Relaxed structures: Fm-3m BaO(100) on I4/mmm Sr4P2O(001)

8 cells of BaO(100) on 5 of Sr4P2O(001), with [010] along [2-10]; the film is strained by −2.8% and −2.8% in the plane and +2.2% along its normal. The learned potential PET-MAD placed the film on the substrate, for up to three pairs of terminations. DFT then relaxed up to 6 Å on each side of the interface, with the rest of the substrate held and the rest of the film rigid, and the same atoms of each slab alone.

The interface (56 Ba, 71 O, 30 P and 60 Sr atoms), relaxed in r2SCAN+rVV10:
217
Lattice="4.796 9.592 0 -9.592 4.796 0 0 0 56" pbc="T T F"
Sr 0.003 0.01 7.396
Sr -4.793 4.806 7.396
Sr 0.003 4.806 7.396
Sr -4.793 9.601 7.396
Sr 0.003 9.601 7.396
P -2.405 2.393 7.962
P -7.2 7.189 7.962
P -2.404 7.189 7.962
P 2.391 7.189 7.962
P -2.405 11.985 7.962
O -4.797 4.795 9.988
O -0.001 4.795 9.988
O -4.797 9.591 9.988
O -0.001 9.591 9.988
O 4.795 9.591 9.988
Sr -0.003 2.398 10.108
Sr -7.195 4.796 10.105
Sr -2.399 4.796 10.105
Sr 2.397 4.796 10.105
Sr -4.799 7.194 10.108
Sr -0.003 7.194 10.108
Sr -2.399 9.592 10.105
Sr 2.397 9.592 10.105
Sr -4.799 11.99 10.108
Sr -0.003 11.99 10.108
P -2.398 2.398 12.316
P -7.194 7.194 12.316
P -2.398 7.194 12.316
P 2.398 7.194 12.316
P -2.398 11.99 12.316
Sr 0 0 12.952
Sr -4.796 4.796 12.952
Sr 0 4.796 12.952
Sr -4.796 9.592 12.952
Sr 0 9.592 12.952
Sr -2.398 2.398 15.344
Sr -7.194 7.194 15.344
Sr -2.398 7.194 15.344
Sr 2.398 7.194 15.344
Sr -2.398 11.99 15.344
P 0 0 15.98
P -4.796 4.796 15.98
P 0 4.796 15.98
P -4.796 9.592 15.98
P 0 9.592 15.98
Sr -4.796 2.398 18.135
O -2.398 2.398 18.135
Sr 0 2.398 18.135
Sr -7.194 4.796 18.135
Sr -2.398 4.796 18.135
Sr 2.398 4.796 18.135
O -7.194 7.194 18.135
Sr -4.796 7.194 18.135
O -2.398 7.194 18.135
Sr 0 7.194 18.135
O 2.398 7.194 18.135
Sr -2.398 9.592 18.135
Sr 2.398 9.592 18.135
Sr -4.796 11.99 18.135
O -2.398 11.99 18.135
P 0 0 20.29
P -4.796 4.796 20.29
P 0 4.796 20.29
P -4.796 9.592 20.29
P 0 9.592 20.29
Sr -2.398 2.398 20.926
Sr -7.194 7.194 20.926
Sr -2.398 7.194 20.926
Sr 2.398 7.194 20.926
Sr -2.398 11.99 20.926
Sr 0 0 23.318
Sr -4.796 4.796 23.318
Sr 0 4.796 23.318
Sr -4.796 9.592 23.318
Sr 0 9.592 23.318
P -2.398 2.398 23.954
P -7.194 7.194 23.954
P -2.398 7.194 23.954
P 2.398 7.194 23.954
P -2.398 11.99 23.954
O 0.006 0.019 25.965
Sr 0.009 2.417 25.984
Sr -2.443 4.846 25.999
O 0.014 9.556 26.039
Sr 2.415 9.59 25.975
Sr -4.771 12.015 25.984
Sr -0.038 11.954 25.981
O -0.034 4.787 26.099
Sr 0.041 7.158 26.119
Sr -7.196 4.844 26.159
O -4.806 4.783 26.207
Sr -2.386 9.506 26.194
Sr 2.391 4.784 26.356
O -4.784 9.625 26.375
Sr -4.829 7.2 26.583
P -2.466 2.305 28.152
P -2.3 12.009 28.23
P 2.554 7.365 28.261
P -2.253 7.128 28.426
P -7.448 7.164 28.402
Sr -0.16 0.288 28.842
Sr 0.348 9.415 28.832
Sr -4.803 4.136 28.911
Sr -0.556 4.571 28.911
Sr -4.589 10.373 28.974
O -0.258 0.585 31.331
O 0.703 9.308 31.279
O -4.876 3.443 31.358
O -1.218 4.365 31.353
O -4.212 11.235 31.418
Ba -2.628 2.02 31.455
Ba -7.386 4.325 31.496
Ba 3.173 7.785 31.526
Ba 1.115 3.046 31.573
Ba -0.293 6.85 31.631
Ba -1.684 10.425 31.576
Ba -3.684 5.782 31.674
Ba -5.205 8.921 31.919
O 2.034 5.464 32.016
O -6.181 6.478 32.096
O -2.659 8.16 32.132
Ba -0.284 0.704 34.346
Ba -5.04 3.207 34.346
O -7.527 4.216 34.326
O -2.666 1.955 34.355
Ba -1.404 4.327 34.413
O -0.282 6.784 34.424
Ba 0.894 9.191 34.409
O -1.453 10.48 34.417
Ba -3.928 11.511 34.443
O 0.913 3.048 34.496
O -3.743 5.53 34.454
Ba 2.069 5.537 34.545
O 3.272 7.977 34.468
O -5.128 9.092 34.508
Ba -6.289 6.636 34.595
Ba -2.64 7.98 34.611
O -0.28 0.745 37.302
Ba -2.678 1.944 37.302
O -5.076 3.143 37.302
Ba 0.919 3.143 37.302
Ba -7.474 4.342 37.302
O -1.479 4.342 37.302
Ba -3.877 5.541 37.302
O 2.118 5.541 37.302
O -6.275 6.74 37.302
Ba -0.28 6.74 37.302
O -2.678 7.939 37.302
Ba 3.317 7.939 37.302
Ba -5.076 9.138 37.302
O 0.919 9.138 37.302
Ba -1.479 10.337 37.302
O -3.877 11.536 37.302
Ba -0.28 0.745 40.122
O -2.678 1.944 40.122
Ba -5.076 3.143 40.122
O 0.919 3.143 40.122
O -7.474 4.342 40.122
Ba -1.479 4.342 40.122
O -3.877 5.541 40.122
Ba 2.118 5.541 40.122
Ba -6.275 6.74 40.122
O -0.28 6.74 40.122
Ba -2.678 7.939 40.122
O 3.317 7.939 40.122
O -5.076 9.138 40.122
Ba 0.919 9.138 40.122
O -1.479 10.337 40.122
Ba -3.877 11.536 40.122
O -0.28 0.745 42.943
Ba -2.678 1.944 42.943
O -5.076 3.143 42.943
Ba 0.919 3.143 42.943
Ba -7.474 4.342 42.943
O -1.479 4.342 42.943
Ba -3.877 5.541 42.943
O 2.118 5.541 42.943
O -6.275 6.74 42.943
Ba -0.28 6.74 42.943
O -2.678 7.939 42.943
Ba 3.317 7.939 42.943
Ba -5.076 9.138 42.943
O 0.919 9.138 42.943
Ba -1.479 10.337 42.943
O -3.877 11.536 42.943
Ba -0.279 0.749 45.774
O -2.683 1.948 45.842
Ba -5.075 3.147 45.774
O 0.914 3.147 45.842
O -7.479 4.346 45.842
Ba -1.478 4.346 45.774
O -3.882 5.545 45.842
Ba 2.119 5.545 45.774
Ba -6.274 6.744 45.774
O -0.285 6.745 45.842
Ba -2.677 7.942 45.774
O 3.312 7.944 45.842
O -5.081 9.143 45.842
Ba 0.92 9.141 45.774
O -1.484 10.341 45.842
Ba -3.876 11.539 45.774
O -0.282 0.738 48.403
O -5.078 3.136 48.403
O -1.481 4.335 48.403
O 2.116 5.534 48.403
O -6.277 6.733 48.403
O -2.68 7.932 48.403
O 0.917 9.131 48.403
O -3.879 11.529 48.403
Ba -2.678 1.942 48.579
Ba 0.919 3.141 48.579
Ba -7.473 4.34 48.579
Ba -3.876 5.539 48.579
Ba -0.279 6.738 48.579
Ba 3.317 7.937 48.579
Ba -5.075 9.136 48.579
Ba -1.478 10.335 48.579

The strained slab of Fm-3m BaO(100) alone (56 Ba and 56 O atoms), relaxed in r2SCAN+rVV10:
112
Lattice="4.796 9.592 0 -9.592 4.796 0 0 0 30.24" pbc="T T F"
Ba -2.676 1.932 6.677
Ba 0.921 3.132 6.676
Ba -7.473 4.33 6.676
Ba -3.876 5.528 6.677
Ba -0.28 6.729 6.678
Ba 3.318 7.927 6.677
Ba -5.073 9.126 6.676
Ba -1.477 10.326 6.678
O -0.279 0.731 6.84
O -5.075 3.129 6.841
O -1.478 4.328 6.841
O 2.12 5.526 6.84
O -6.274 6.726 6.84
O -2.677 7.925 6.841
O 0.921 9.125 6.841
O -3.876 11.522 6.84
O -2.677 1.933 9.371
O 0.92 3.132 9.372
O -7.473 4.33 9.371
O -3.876 5.53 9.371
O -0.279 6.729 9.369
O 3.318 7.928 9.372
O -5.075 9.127 9.371
O -1.478 10.326 9.372
Ba -0.278 0.734 9.472
Ba -5.075 3.132 9.473
Ba -1.477 4.33 9.473
Ba 2.12 5.529 9.472
Ba -6.274 6.728 9.472
Ba -2.677 7.928 9.473
Ba 0.921 9.127 9.473
Ba -3.876 11.525 9.472
O -0.277 0.734 12.306
Ba -2.675 1.933 12.306
O -5.073 3.131 12.306
Ba 0.922 3.131 12.306
Ba -7.471 4.33 12.306
O -1.476 4.33 12.306
Ba -3.874 5.529 12.306
O 2.121 5.53 12.306
O -6.272 6.729 12.306
Ba -0.277 6.729 12.306
O -2.675 7.928 12.306
Ba 3.32 7.927 12.306
Ba -5.073 9.127 12.306
O 0.922 9.126 12.306
Ba -1.476 10.325 12.306
O -3.874 11.524 12.306
Ba -0.277 0.734 15.126
O -2.675 1.933 15.126
Ba -5.073 3.131 15.126
O 0.922 3.131 15.126
O -7.471 4.33 15.126
Ba -1.476 4.33 15.126
O -3.874 5.529 15.126
Ba 2.121 5.53 15.126
Ba -6.272 6.729 15.126
O -0.277 6.729 15.126
Ba -2.675 7.928 15.126
O 3.32 7.927 15.126
O -5.073 9.127 15.126
Ba 0.922 9.126 15.126
O -1.476 10.325 15.126
Ba -3.874 11.524 15.126
O -0.277 0.734 17.946
Ba -2.675 1.933 17.946
O -5.073 3.131 17.946
Ba 0.922 3.131 17.946
Ba -7.471 4.33 17.946
O -1.476 4.33 17.946
Ba -3.874 5.529 17.946
O 2.121 5.53 17.946
O -6.272 6.729 17.946
Ba -0.277 6.729 17.946
O -2.675 7.928 17.946
Ba 3.32 7.927 17.946
Ba -5.073 9.127 17.946
O 0.922 9.126 17.946
Ba -1.476 10.325 17.946
O -3.874 11.524 17.946
Ba -0.276 0.737 20.778
O -2.679 1.937 20.846
Ba -5.072 3.135 20.778
O 0.917 3.136 20.846
O -7.476 4.335 20.846
Ba -1.475 4.334 20.778
O -3.878 5.534 20.846
Ba 2.122 5.533 20.778
Ba -6.271 6.732 20.778
O -0.281 6.733 20.846
Ba -2.674 7.931 20.778
O 3.315 7.932 20.846
O -5.077 9.131 20.846
Ba 0.923 9.13 20.778
O -1.48 10.33 20.846
Ba -3.873 11.528 20.778
O -0.279 0.727 23.407
O -5.075 3.124 23.407
O -1.478 4.324 23.407
O 2.119 5.522 23.407
O -6.274 6.721 23.407
O -2.677 7.92 23.407
O 0.92 9.119 23.407
O -3.876 11.518 23.407
Ba -2.674 1.93 23.583
Ba 0.923 3.13 23.583
Ba -7.47 4.329 23.583
Ba -3.873 5.527 23.583
Ba -0.276 6.726 23.583
Ba 3.321 7.925 23.583
Ba -5.072 9.124 23.583
Ba -1.475 10.323 23.583
